Relaxed structures from a DFT study of P on In's site next to a vacancy of In in InP (F-43m)

They can include metastable forms and reference structures, such as a clean host or a free molecule. Learned potentials proposed many of the starting structures, and made any amorphous part.

A periodic cell (In126P129, charge -1), relaxed in HSE06:
255
Lattice="-11.8044 11.8044 11.8044 11.8044 -11.8044 11.8044 11.8044 11.8044 -11.8044" pbc="T T T"
P 10.331 10.33 -7.362
P 7.424 13.274 -7.422
In 8.843 8.84 -5.894
In 14.739 8.859 -5.922
In 5.921 11.806 -5.923
P 10.327 7.369 -4.426
P 7.376 10.327 -4.425
P 13.279 10.325 -4.419
P 7.372 16.232 -4.438
In 8.842 5.887 -2.951
In 14.757 5.902 -2.957
In 5.895 8.845 -2.949
In 11.8 8.846 -2.942
In 8.849 11.803 -2.938
In 5.886 14.77 -2.949
P 4.364 4.366 -1.462
P 10.329 4.421 -1.478
P 16.24 4.42 -1.481
P 7.357 7.354 -1.473
P 13.283 7.371 -1.473
P 4.427 10.332 -1.479
P 10.324 10.322 -1.468
P 7.37 13.287 -1.478
P 4.401 16.247 -1.493
In 2.806 20.584 -0.197
In 20.682 2.919 -0.053
P 23.54 0.02 0.02
In 2.889 2.897 0.048
In 8.85 2.942 -0.002
In 14.752 2.953 0
In 5.87 5.868 0.001
In 11.801 5.898 0.008
In 8.845 8.834 0.008
In 14.762 8.844 0.01
In 2.953 8.861 0.002
In 0.005 11.814 -0.002
In 5.907 11.803 0.005
In 2.955 14.762 -0.003
In 8.839 14.765 0.006
In 5.847 17.73 -0.006
P 1.285 22.32 1.282
P -1.312 1.361 1.36
P 4.341 19.249 1.434
P 4.434 1.471 1.47
P 10.333 1.475 1.475
P 16.234 1.472 1.471
P 7.377 4.424 1.472
P 13.283 4.425 1.478
P 1.476 4.453 1.481
P -1.478 7.389 1.48
P 4.431 7.384 1.475
P 10.329 7.373 1.48
P 16.244 7.356 1.478
P 1.484 10.337 1.484
P 7.383 10.329 1.476
P 13.282 10.321 1.478
P 4.429 13.278 1.477
P 10.32 13.283 1.473
P 1.464 16.23 1.461
P 7.351 16.253 1.469
In 20.682 -0.053 2.918
In 2.889 0.048 2.896
In 8.85 -0.002 2.942
In 0.055 2.949 2.949
In 17.706 2.949 2.948
In -2.952 5.905 2.95
In 0.004 14.756 2.939
In 2.939 17.712 2.915
In -0.067 20.693 2.886
In 14.752 0 2.952
In 5.908 2.956 2.956
In 11.797 2.965 2.965
In 2.969 5.92 2.965
In 8.854 5.901 2.969
In 14.739 5.915 2.974
In 5.924 8.85 2.965
In 11.806 8.847 2.978
In 0.005 8.865 2.958
In 2.976 11.802 2.971
In 8.878 11.783 2.97
In 5.904 14.753 2.954
P 4.364 -1.461 4.366
P 10.329 -1.477 4.421
P 16.24 -1.481 4.42
P 7.377 1.473 4.423
P 13.283 1.479 4.425
P -1.471 4.4 4.399
P 4.435 4.433 4.433
P 10.34 4.443 4.443
P 16.236 4.422 4.421
P 1.483 7.387 4.436
P 7.398 7.393 4.442
P 13.274 7.372 4.449
P -1.481 10.331 4.431
P 10.333 10.32 4.446
P 1.478 13.278 4.427
P 7.386 13.275 4.426
P -1.478 16.228 4.423
P 4.417 16.243 4.413
P -4.423 19.171 4.424
P 1.46 19.234 4.363
P 1.476 1.481 4.453
P 4.464 10.335 4.455
In 8.842 -2.951 5.887
In 14.757 -2.956 5.902
In -0.004 0.001 5.926
In 5.87 0.001 5.867
In 11.801 0.008 5.898
In -2.952 2.95 5.904
In 2.969 2.966 5.92
In 8.854 2.969 5.9
In 14.739 2.975 5.914
In 0.005 5.893 5.893
In 5.935 5.908 5.907
In 17.673 5.919 5.919
In -2.965 8.854 5.901
In 2.979 8.856 5.916
In 0.003 11.804 5.903
In 8.868 14.736 5.905
In -2.961 14.753 5.902
In 2.961 14.753 5.896
In 0.001 17.73 5.866
In 5.898 17.706 5.891
In 11.728 5.992 5.991
In 8.966 8.757 5.982
In 14.656 8.922 5.979
In 11.907 11.697 5.951
In 5.978 11.782 5.954
P 10.355 13.243 7.348
P 4.418 -4.42 7.361
P 10.327 -4.425 7.369
P 16.223 -4.443 7.384
P 7.357 -1.473 7.354
P 13.283 -1.473 7.37
P -1.478 1.481 7.389
P 4.431 1.476 7.384
P 10.329 1.48 7.372
P 16.244 1.479 7.356
P 1.483 4.436 7.387
P 7.398 4.442 7.392
P 13.274 4.449 7.372
P -1.481 7.368 7.367
P 4.465 7.392 7.392
P 16.187 7.376 7.376
P -4.445 10.326 7.379
P 1.481 10.327 7.378
P 7.492 10.328 7.432
P -1.478 13.279 7.376
P 4.442 13.272 7.372
P -4.45 16.212 7.389
P 1.477 16.246 7.355
P 10.509 7.549 7.549
P 13.056 10.113 7.527
In 8.843 -5.893 8.84
In 5.895 -2.948 8.845
In 11.8 -2.941 8.846
In 8.845 0.008 8.834
In 14.762 0.01 8.844
In 5.924 2.966 8.849
In 11.806 2.979 8.846
In 8.966 5.983 8.756
In -5.94 8.837 8.837
In 0.001 8.846 8.845
In -2.959 11.796 8.846
In 5.913 14.748 8.846
In 0.002 14.763 8.84
In 14.739 -5.921 8.858
In 2.953 0.003 8.861
In 0.005 2.958 8.865
In -2.965 5.902 8.853
In 2.979 5.917 8.856
In 14.656 5.979 8.921
In 5.971 8.867 8.866
In 2.962 11.803 8.854
In 9 11.788 8.945
In -5.939 14.72 8.854
P 13.056 7.528 10.113
P 10.331 -7.361 10.33
P 7.376 -4.424 10.327
P 13.279 -4.419 10.325
P 4.427 -1.478 10.332
P 10.324 -1.468 10.322
P 1.484 1.484 10.336
P 7.383 1.477 10.329
P 13.282 1.479 10.32
P -1.481 4.431 10.331
P 10.333 4.446 10.319
P 4.464 4.455 10.334
P -4.445 7.379 10.325
P 1.481 7.379 10.327
P 7.492 7.433 10.327
P -7.409 10.322 10.322
P -1.477 10.323 10.323
P 4.44 10.324 10.324
P -4.435 13.271 10.327
P 1.477 13.282 10.321
P 7.395 13.255 10.315
P 10.692 10.466 10.466
In 11.907 5.952 11.696
In 5.921 -5.922 11.806
In 11.801 -5.878 11.805
In 8.849 -2.938 11.803
In 0.005 -0.002 11.814
In 5.907 0.005 11.803
In 2.976 2.972 11.801
In 8.878 2.97 11.782
In 0.003 5.903 11.804
In 5.978 5.955 11.781
In -2.959 8.846 11.795
In 2.962 8.854 11.803
In 9 8.945 11.787
In -5.919 11.779 11.779
In 0 11.801 11.801
In 5.906 11.802 11.802
P 10.355 7.348 13.243
P 7.424 -7.421 13.273
P 7.37 -1.477 13.287
P 4.429 1.477 13.278
P 10.32 1.473 13.282
P 1.478 4.427 13.278
P 7.386 4.426 13.275
P -1.478 7.377 13.278
P 4.442 7.373 13.271
P -4.435 10.328 13.271
P 1.477 10.321 13.281
P 7.395 10.315 13.255
In 8.868 5.905 14.735
In 5.913 8.847 14.748
In -5.939 8.855 14.72
In 5.886 -2.948 14.77
In 2.955 -0.003 14.761
In 8.839 0.006 14.765
In 0.004 2.94 14.756
In 5.904 2.955 14.753
In -2.961 5.902 14.753
In 2.961 5.896 14.753
In 0.002 8.84 14.762
P 7.372 -4.437 16.231
P 4.401 -1.493 16.247
P 1.464 1.461 16.23
P -1.478 4.423 16.228
P 4.417 4.413 16.243
P -4.45 7.39 16.211
P 1.477 7.355 16.245
P 7.351 1.47 16.252
In 5.847 -0.005 17.73
In 2.939 2.916 17.712
In 0.001 5.866 17.73
In 5.898 5.891 17.706
P 4.341 1.434 19.249
P -4.423 4.424 19.171
P 1.46 4.364 19.234
In 2.806 -0.196 20.584
In -0.067 2.887 20.692
P 1.285 1.282 22.319

A periodic cell (In126P129, charge -1), relaxed in DD-r2SCAN (10.3% exact exchange):
255
Lattice="-11.784 11.784 11.784 11.784 -11.784 11.784 11.784 11.784 -11.784" pbc="T T T"
P 7.412 13.251 -7.409
P 10.313 10.313 -7.349
In 8.828 8.826 -5.883
In 14.715 8.843 -5.909
In 5.911 11.786 -5.912
P 4.411 7.349 -4.413
P 10.31 7.357 -4.417
P 7.364 10.31 -4.417
P 13.256 10.307 -4.41
P 7.358 16.204 -4.429
In 14.733 5.891 -2.95
In 8.827 5.878 -2.945
In 5.885 8.831 -2.943
In 11.78 8.831 -2.935
In 8.833 11.783 -2.932
In 5.875 14.746 -2.943
P 4.356 4.359 -1.459
P 10.311 4.414 -1.474
P 16.212 4.412 -1.478
P 7.343 7.342 -1.47
P 13.261 7.358 -1.469
P 4.42 10.315 -1.476
P 10.306 10.304 -1.465
P 7.357 13.265 -1.475
P 4.393 16.22 -1.49
In 2.799 20.551 -0.193
In 20.648 2.912 -0.051
P 23.499 0.013 0.013
In 2.883 2.891 0.047
In 8.835 2.938 -0.001
In 14.727 2.948 0.001
In -0.003 5.916 0.002
In 5.859 5.857 0.002
In 11.781 5.888 0.009
In 2.947 8.847 0.003
In 8.829 8.819 0.009
In 14.737 8.828 0.012
In 0.004 11.794 -0.001
In 5.897 11.783 0.005
In 2.949 14.736 -0.002
In 8.822 14.741 0.007
In 5.835 17.701 -0.005
P 1.285 22.278 1.28
P -1.309 1.357 1.357
P 4.332 19.217 1.433
P 4.426 1.468 1.468
P 10.315 1.474 1.474
P 16.207 1.469 1.469
P 1.473 4.445 1.478
P 7.364 4.417 1.471
P 13.261 4.418 1.477
P 16.216 7.343 1.477
P -1.475 7.377 1.479
P 4.423 7.372 1.473
P 10.311 7.36 1.478
P 1.481 10.319 1.482
P 7.37 10.312 1.474
P 13.259 10.303 1.477
P 4.421 13.255 1.475
P 10.302 13.261 1.47
P 1.461 16.202 1.46
P 7.337 16.226 1.468
In 20.648 -0.051 2.912
In 2.883 0.046 2.892
In 8.835 -0.001 2.938
In 14.727 0.001 2.948
In 0.053 2.943 2.943
In 17.675 2.944 2.944
In -2.947 5.895 2.946
In 0.004 14.73 2.936
In 5.893 14.728 2.95
In 2.934 17.681 2.912
In -0.065 20.656 2.882
In 5.898 2.951 2.951
In 11.777 2.962 2.962
In 2.963 5.91 2.96
In 8.839 5.891 2.965
In 14.713 5.905 2.971
In 5.913 8.835 2.961
In 11.786 8.832 2.974
In 0.004 8.85 2.954
In 2.97 11.781 2.967
In 8.862 11.763 2.965
P 4.356 -1.459 4.359
P 10.311 -1.474 4.415
P 16.212 -1.478 4.412
P 1.473 1.478 4.445
P 7.364 1.471 4.417
P 13.261 1.477 4.418
P -1.469 4.392 4.392
P 4.427 4.426 4.426
P 10.323 4.438 4.439
P 16.208 4.414 4.415
P 1.48 7.374 4.429
P 7.384 7.381 4.435
P 13.251 7.36 4.443
P -1.479 10.313 4.425
P 4.456 10.317 4.448
P 10.315 10.302 4.439
P 1.475 13.255 4.42
P 7.372 13.253 4.419
P -1.476 16.2 4.417
P 4.409 16.215 4.406
P -4.415 19.139 4.416
P 1.459 19.201 4.357
In 14.733 -2.951 5.892
In 8.827 -2.945 5.878
In -0.003 0.001 5.917
In 5.859 0.001 5.858
In 11.781 0.009 5.889
In -2.947 2.945 5.895
In 2.963 2.96 5.91
In 8.839 2.965 5.891
In 14.713 2.971 5.905
In 0.005 5.883 5.883
In 5.924 5.897 5.898
In 17.642 5.91 5.91
In -2.961 8.839 5.892
In 2.973 8.841 5.907
In 11.886 11.677 5.941
In 0.003 11.784 5.894
In 5.967 11.762 5.944
In -2.956 14.728 5.893
In 2.956 14.728 5.887
In 8.852 14.71 5.895
In 0.001 17.7 5.856
In 5.889 17.675 5.882
In 11.708 5.986 5.987
In 8.95 8.742 5.972
In 14.629 8.907 5.971
P 4.411 -4.413 7.35
P 7.343 -1.47 7.342
P 16.216 1.477 7.343
P 10.337 13.221 7.335
P 1.474 16.218 7.343
P 10.31 -4.418 7.357
P 13.261 -1.47 7.358
P -1.475 1.478 7.377
P 4.423 1.473 7.372
P 10.311 1.478 7.361
P 1.48 4.428 7.374
P 7.384 4.434 7.381
P 13.251 4.443 7.361
P -1.479 7.355 7.355
P 4.456 7.379 7.379
P 16.158 7.364 7.364
P -4.437 10.308 7.367
P 1.478 10.31 7.366
P 7.477 10.31 7.42
P 4.434 13.249 7.361
P -1.476 13.256 7.365
P -4.442 16.185 7.377
P 10.487 7.541 7.541
P 13.034 10.099 7.515
In 8.95 5.972 8.743
In 8.828 -5.883 8.826
In 14.715 -5.91 8.843
In 5.885 -2.943 8.831
In 11.78 -2.936 8.831
In 2.947 0.002 8.847
In 8.829 0.009 8.819
In 14.737 0.011 8.829
In 5.913 2.96 8.835
In 11.786 2.974 8.832
In -2.961 5.892 8.839
In 2.973 5.906 8.841
In -5.93 8.823 8.824
In 0.001 8.83 8.831
In -2.954 11.776 8.832
In 2.956 11.783 8.839
In -5.928 14.696 8.84
In 0.002 14.738 8.825
In 5.904 14.722 8.832
In 0.004 2.953 8.85
In 14.629 5.971 8.907
In 5.959 8.851 8.851
In 8.985 11.765 8.927
P 13.034 7.515 10.099
P 10.313 -7.349 10.313
P 7.364 -4.417 10.31
P 13.256 -4.411 10.308
P 4.42 -1.476 10.315
P 10.306 -1.465 10.305
P 1.481 1.482 10.32
P 7.37 1.474 10.312
P 13.259 1.476 10.303
P -1.479 4.424 10.314
P 4.456 4.448 10.317
P 10.315 4.439 10.303
P -4.437 7.367 10.309
P 1.478 7.366 10.31
P 7.477 7.419 10.31
P -7.397 10.305 10.306
P -1.474 10.306 10.306
P 4.432 10.306 10.307
P -4.427 13.249 10.311
P 7.384 13.23 10.297
P 1.474 13.259 10.304
P 10.674 10.443 10.443
In 11.886 5.941 11.677
In 5.911 -5.913 11.787
In 8.833 -2.933 11.784
In 0.004 -0.001 11.794
In 5.897 0.005 11.784
In 2.97 2.967 11.782
In 8.862 2.965 11.763
In 0.003 5.894 11.784
In 5.967 5.944 11.762
In -2.954 8.832 11.776
In 2.956 8.839 11.783
In 8.985 8.927 11.765
In -5.909 11.759 11.76
In 0 11.782 11.782
In 5.896 11.781 11.782
P 10.337 7.335 13.221
P 4.434 7.36 13.249
P -4.427 10.311 13.249
P 7.384 10.297 13.231
P 7.412 -7.409 13.251
P 7.357 -1.475 13.265
P 4.421 1.475 13.256
P 10.302 1.47 13.261
P 1.475 4.42 13.256
P 7.373 4.418 13.253
P -1.476 7.364 13.256
P 1.474 10.304 13.26
In 5.875 -2.943 14.746
In 2.949 -0.002 14.737
In 8.822 0.006 14.741
In 0.004 2.935 14.731
In 5.893 2.95 14.729
In -2.956 5.893 14.728
In 2.956 5.886 14.728
In 8.852 5.895 14.711
In -5.928 8.839 14.696
In 0.002 8.825 14.738
In 5.904 8.832 14.722
P 7.358 -4.429 16.204
P 4.393 -1.49 16.22
P 1.461 1.46 16.202
P 7.337 1.467 16.226
P -1.476 4.416 16.2
P 4.409 4.406 16.216
P 1.474 7.342 16.218
P -4.442 7.377 16.185
In 5.835 -0.005 17.702
In 2.934 2.911 17.681
In 0.001 5.856 17.701
In 5.889 5.882 17.676
P -4.415 4.416 19.139
P 4.332 1.433 19.218
P 1.459 4.357 19.201
In 2.799 -0.193 20.551
In -0.065 2.882 20.656
P 1.285 1.28 22.278

A periodic cell (In126P129, charge -1), relaxed in r2SCAN:
255
Lattice="-11.8135 11.8135 11.8135 11.8135 -11.8135 11.8135 11.8135 11.8135 -11.8135" pbc="T T T"
P 10.339 10.338 -7.367
P 7.43 13.284 -7.427
In 8.85 8.848 -5.898
In 14.751 8.865 -5.925
In 5.926 11.816 -5.927
P 4.422 7.368 -4.424
P 10.335 7.375 -4.428
P 7.382 10.336 -4.427
P 13.289 10.333 -4.421
P 7.376 16.245 -4.44
In 8.849 5.892 -2.952
In 14.769 5.906 -2.958
In 5.899 8.852 -2.95
In 2.96 11.825 -2.963
In 11.809 8.853 -2.943
In 8.855 11.813 -2.939
In 5.89 14.783 -2.95
P 4.367 4.37 -1.463
P 10.337 4.425 -1.478
P 16.253 4.423 -1.481
P 7.362 7.36 -1.473
P 13.294 7.376 -1.473
P 4.431 10.341 -1.479
P 10.331 10.33 -1.468
P 7.375 13.298 -1.478
P 4.402 16.261 -1.494
In 2.804 20.602 -0.194
In 20.7 2.919 -0.05
P 23.557 0.01 0.01
In 2.89 2.898 0.046
In 8.857 2.945 -0.001
In 14.764 2.955 0.001
In -0.004 5.931 0.002
In 5.873 5.872 0.002
In 11.81 5.903 0.009
In 8.851 8.841 0.009
In 2.955 8.869 0.003
In 14.774 8.85 0.011
In 0.004 11.824 -0.001
In 5.912 11.813 0.006
In 2.957 14.773 -0.002
In 8.845 14.777 0.007
In 5.85 17.746 -0.005
P 1.288 22.332 1.282
P -1.313 1.36 1.361
P 4.342 19.265 1.436
P 4.437 1.471 1.472
P 10.341 1.478 1.479
P 16.247 1.473 1.473
P 7.383 4.428 1.475
P 13.294 4.429 1.481
P 1.477 4.456 1.482
P -1.479 7.395 1.482
P 4.435 7.39 1.477
P 10.337 7.379 1.482
P 16.257 7.362 1.481
P 1.485 10.345 1.486
P 7.389 10.337 1.479
P 13.292 10.328 1.481
P 4.433 13.288 1.479
P 10.328 13.294 1.475
P 1.465 16.243 1.462
P 7.355 16.267 1.471
In 20.7 -0.05 2.919
In 2.89 0.046 2.898
In 8.857 -0.002 2.945
In 0.004 14.768 2.942
In 2.942 17.725 2.919
In -0.065 20.708 2.889
In 14.764 0.001 2.956
In 0.052 2.95 2.951
In 5.912 2.958 2.958
In 11.806 2.97 2.97
In 17.72 2.952 2.952
In -2.955 5.91 2.953
In 2.971 5.924 2.968
In 8.861 5.905 2.972
In 14.75 5.92 2.979
In 0.004 8.872 2.961
In 5.929 8.856 2.969
In 11.815 8.854 2.982
In 2.978 11.811 2.975
In 8.884 11.792 2.973
In 5.908 14.765 2.957
P 4.367 -1.463 4.37
P 10.337 -1.478 4.426
P 16.253 -1.481 4.423
P 7.383 1.475 4.428
P 13.294 1.481 4.43
P -1.473 4.404 4.404
P 4.438 4.437 4.437
P 16.249 4.426 4.426
P 1.484 7.393 4.44
P 7.404 7.399 4.447
P -1.483 10.339 4.436
P 1.479 13.289 4.431
P 7.391 13.286 4.43
P -1.479 16.241 4.427
P 4.42 16.256 4.417
P -4.426 19.187 4.427
P 1.462 19.248 4.367
P 1.477 1.482 4.456
P 10.35 4.451 4.451
P 13.284 7.379 4.455
P 4.468 10.343 4.46
P 10.341 10.328 4.451
In 8.849 -2.953 5.892
In 14.769 -2.958 5.906
In -0.004 0.001 5.931
In 5.873 0.002 5.872
In 11.81 0.009 5.903
In -2.955 2.953 5.91
In 2.971 2.968 5.925
In 8.861 2.972 5.906
In 14.75 2.978 5.92
In 0.005 5.898 5.898
In 5.939 5.912 5.912
In 17.686 5.925 5.925
In -2.968 8.861 5.907
In 2.98 8.863 5.922
In 0.003 11.813 5.909
In 8.875 14.747 5.91
In -2.963 14.765 5.908
In 2.964 14.765 5.902
In 0.001 17.745 5.871
In 5.903 17.719 5.897
In 11.737 6.003 6.003
In 8.974 8.763 5.989
In 14.665 8.93 5.987
In 11.917 11.704 5.957
In 5.983 11.791 5.96
P 4.422 -4.424 7.368
P 10.335 -4.428 7.376
P 7.362 -1.473 7.36
P 13.294 -1.473 7.376
P -1.479 1.482 7.396
P 4.435 1.477 7.391
P 10.337 1.482 7.379
P 16.257 1.481 7.362
P 1.484 4.44 7.393
P 7.404 4.447 7.4
P 13.284 4.455 7.379
P -1.483 7.374 7.374
P 4.467 7.398 7.398
P 16.198 7.383 7.383
P -4.449 10.334 7.386
P 1.482 10.336 7.385
P 7.497 10.334 7.438
P -1.48 13.289 7.383
P 4.446 13.282 7.379
P 10.364 13.253 7.353
P -4.453 16.225 7.396
P 1.478 16.259 7.361
P 13.062 10.118 7.539
P 10.519 7.565 7.565
In 8.85 -5.898 8.848
In 8.851 0.009 8.841
In 8.974 5.988 8.764
In -5.946 8.845 8.846
In 0.002 14.775 8.847
In 14.751 -5.925 8.865
In 5.899 -2.95 8.853
In 11.809 -2.943 8.854
In 2.955 0.003 8.869
In 0.004 2.961 8.872
In 5.929 2.968 8.857
In 11.815 2.982 8.854
In -2.968 5.907 8.862
In 2.98 5.921 8.863
In 14.665 5.987 8.931
In 0.001 8.853 8.853
In 5.974 8.873 8.874
In -2.962 11.805 8.854
In 2.963 11.813 8.862
In 9.007 11.794 8.949
In -5.943 14.732 8.861
In 5.919 14.758 8.855
P 13.061 7.539 10.119
P 10.339 -7.368 10.339
P 7.382 -4.428 10.336
P 13.289 -4.422 10.333
P 4.431 -1.48 10.341
P 10.331 -1.469 10.33
P 1.485 1.486 10.346
P 7.389 1.478 10.337
P 13.292 1.48 10.329
P -1.483 4.435 10.34
P 4.468 4.459 10.343
P 10.341 4.451 10.328
P -4.449 7.385 10.334
P 1.482 7.385 10.336
P 7.497 7.437 10.335
P -7.417 10.331 10.331
P -1.478 10.332 10.332
P 4.443 10.332 10.332
P -4.438 13.282 10.336
P 1.477 13.293 10.33
P 7.403 13.263 10.323
P 10.706 10.465 10.466
In 11.917 5.957 11.705
In 5.926 -5.927 11.816
In 8.855 -2.94 11.813
In 0.004 -0.001 11.824
In 5.912 0.005 11.813
In 2.978 2.974 11.811
In 8.884 2.973 11.792
In 0.003 5.908 11.814
In 5.983 5.959 11.792
In -2.962 8.854 11.806
In 2.963 8.861 11.813
In 9.007 8.949 11.794
In -5.924 11.788 11.788
In -0.001 11.811 11.812
In 5.911 11.811 11.811
P 7.43 -7.427 13.285
P 7.375 -1.478 13.299
P 4.433 1.478 13.289
P 10.328 1.474 13.294
P 1.479 4.431 13.289
P 7.391 4.429 13.286
P -1.48 7.383 13.29
P 4.446 7.379 13.282
P 10.364 7.352 13.253
P -4.438 10.336 13.282
P 1.477 10.33 13.293
P 7.403 10.323 13.263
In 8.875 5.909 14.747
In -5.944 8.861 14.732
In 5.89 -2.95 14.783
In 2.957 -0.002 14.774
In 8.845 0.006 14.778
In 0.004 2.942 14.768
In 5.908 2.957 14.765
In -2.963 5.907 14.765
In 2.964 5.901 14.765
In 0.002 8.847 14.775
In 5.919 8.854 14.759
P 7.376 -4.44 16.245
P 1.465 1.462 16.244
P -1.479 4.427 16.241
P -4.453 7.395 16.225
P 4.402 -1.494 16.262
P 7.355 1.471 16.267
P 4.42 4.417 16.256
P 1.478 7.361 16.259
In 5.85 -0.005 17.746
In 2.942 2.919 17.726
In 0.001 5.87 17.745
In 5.903 5.896 17.72
P -4.426 4.427 19.187
P 1.462 4.367 19.249
P 4.342 1.435 19.266
In 2.804 -0.194 20.603
In -0.065 2.888 20.708
P 1.288 1.282 22.333
